Relaxed structures from a DFT study of the aqueous cleavage of the Si-Si bond of SiH2(OH)-Si(GeH3)3 (a cluster model of SiGe) by F⁻; 3 further explicit waters

They can include metastable forms and fragments. Learned potentials proposed many of the starting structures.

The reactants' complex (1 F, 3 Ge, 18 H, 4 O and 2 Si atoms, charge -1, singlet), relaxed in B3LYP-D4 in a continuum of water:
28
pbc="F F F"
O -0.066 2.039 0.969
Si 0.248 0.658 1.825
Si -0.254 -1.296 0.625
Ge -2.619 -1.604 0.433
Ge 0.638 -3.179 1.802
Ge 0.688 -1.258 -1.572
F 1.571 2.757 -0.757
O 3.628 1.175 -0.512
O -2.282 2.269 -0.664
O -0.325 3.075 -2.587
H 0.621 2.337 0.267
H 1.677 0.625 2.245
H -0.595 0.704 3.049
H -2.939 -3.026 -0.076
H -3.316 -1.415 1.798
H -3.25 -0.605 -0.563
H 2.174 -3.08 1.919
H 0.055 -3.273 3.229
H 0.297 -4.491 1.063
H 0.265 0.006 -2.346
H 2.231 -1.297 -1.515
H 0.222 -2.494 -2.373
H 2.838 1.77 -0.626
H 3.317 0.303 -0.797
H -1.545 2.156 -0.018
H -2.617 1.371 -0.812
H 0.433 2.972 -1.959
H -1.095 2.8 -2.047

The products' complex (1 F, 3 Ge, 18 H, 4 O and 2 Si atoms, charge -1, singlet), relaxed in B3LYP-D4 in a continuum of water:
28
pbc="F F F"
O -1.304 1.698 1.844
Si -0.037 2.405 2.476
Si 0.926 -0.595 -1.026
Ge 2.116 -0.935 1.018
Ge 2.486 -0.158 -2.782
Ge -0.315 -2.57 -1.544
F 1.1 2.751 1.332
O -1.888 -0.86 1.832
O -2.323 2.247 -0.52
O -3.249 -0.419 -0.586
H 0.01 0.567 -0.893
H 0.706 1.565 3.454
H -0.312 3.742 3.072
H 3.014 0.27 1.368
H 1.156 -1.177 2.202
H 3.021 -2.178 0.881
H 3.317 1.111 -2.492
H 3.464 -1.343 -2.93
H 1.77 0.039 -4.136
H 0.671 -3.707 -1.895
H -1.241 -2.356 -2.759
H -1.173 -3.043 -0.353
H -1.061 -1.358 1.753
H -1.608 0.108 1.873
H -1.573 2.288 -1.132
H -1.905 2.083 0.382
H -2.983 0.524 -0.672
H -2.786 -0.7 0.235

An intermediate (1 F, 3 Ge, 18 H, 4 O and 2 Si atoms, charge -1, singlet), relaxed in B3LYP-D4 in a continuum of water:
28
pbc="F F F"
O -0.249 -1.701 1.926
Si -0.953 -1.619 0.27
Si 0.851 -0.355 -0.609
Ge 2.88 -1.578 -0.246
Ge 1.238 1.756 0.448
Ge 0.74 0.085 -2.955
F -1.823 -1.425 -1.366
O -2.691 1.117 -1.289
O -0.984 0.57 3.17
O -2.788 1.905 1.438
H 0.664 -2.019 1.995
H -2.183 -1.047 0.869
H -0.885 -3.085 0.005
H 2.939 -2.861 -1.108
H 3.006 -2.02 1.232
H 4.138 -0.744 -0.582
H 0.019 2.699 0.356
H 2.426 2.478 -0.232
H 1.602 1.606 1.943
H 2.053 0.717 -3.478
H 0.504 -1.206 -3.772
H -0.399 1.068 -3.312
H -2.038 1.615 -1.803
H -2.408 0.177 -1.384
H -0.204 1.14 3.244
H -0.644 -0.267 2.751
H -2.679 1.59 0.515
H -2.132 1.405 1.973

An intermediate (1 F, 3 Ge, 18 H, 4 O and 2 Si atoms, charge -1, singlet), relaxed in B3LYP-D4 in a continuum of water:
28
pbc="F F F"
O -2.668 -0.236 -1.361
Si -2.967 -0.321 0.239
Si 0.624 0.88 0.825
Ge 2.804 1.817 1.295
Ge 1.46 -1.351 0.41
Ge 0.032 0.549 3.144
F -4.449 -0.973 0.452
O -1.09 -2.025 -2.471
O -0.794 1.794 -2.112
O 0.76 -0.182 -3.279
H -1.583 1.225 -2.002
H -3.062 1.036 0.801
H -2.039 -1.228 0.933
H 3.722 1.051 2.298
H 3.679 1.966 0.015
H 2.726 3.261 1.877
H 2.385 -1.988 1.495
H 0.344 -2.417 0.194
H 2.307 -1.423 -0.899
H -0.108 1.898 3.912
H -1.347 -0.147 3.346
H 1.018 -0.289 4.016
H -0.675 -2.52 -1.745
H -2.107 -0.957 -1.789
H 0.269 0.591 -2.904
H -0.373 1.728 -1.217
H -0.373 -1.424 -2.802
H 1.505 -0.316 -2.671

A reactant or product on its own (3 Ge, 12 H, 1 O and 2 Si atoms, singlet), relaxed in B3LYP-D4 in a continuum of water:
18
pbc="F F F"
O 2.427 1.069 -1.7
Si 0.762 0.986 -1.816
Si -0.188 -0.009 0.078
Ge -2.569 -0.072 -0.149
Ge 0.663 -2.236 0.282
Ge 0.41 1.251 2.021
H 2.909 0.254 -1.489
H 0.333 2.397 -1.973
H 0.366 0.236 -3.041
H -3.146 1.354 -0.273
H -2.982 -0.871 -1.404
H -3.207 -0.745 1.084
H 2.204 -2.222 0.387
H 0.101 -2.924 1.544
H 0.274 -3.086 -0.947
H 1.944 1.315 2.18
H -0.124 2.696 1.922
H -0.178 0.606 3.294
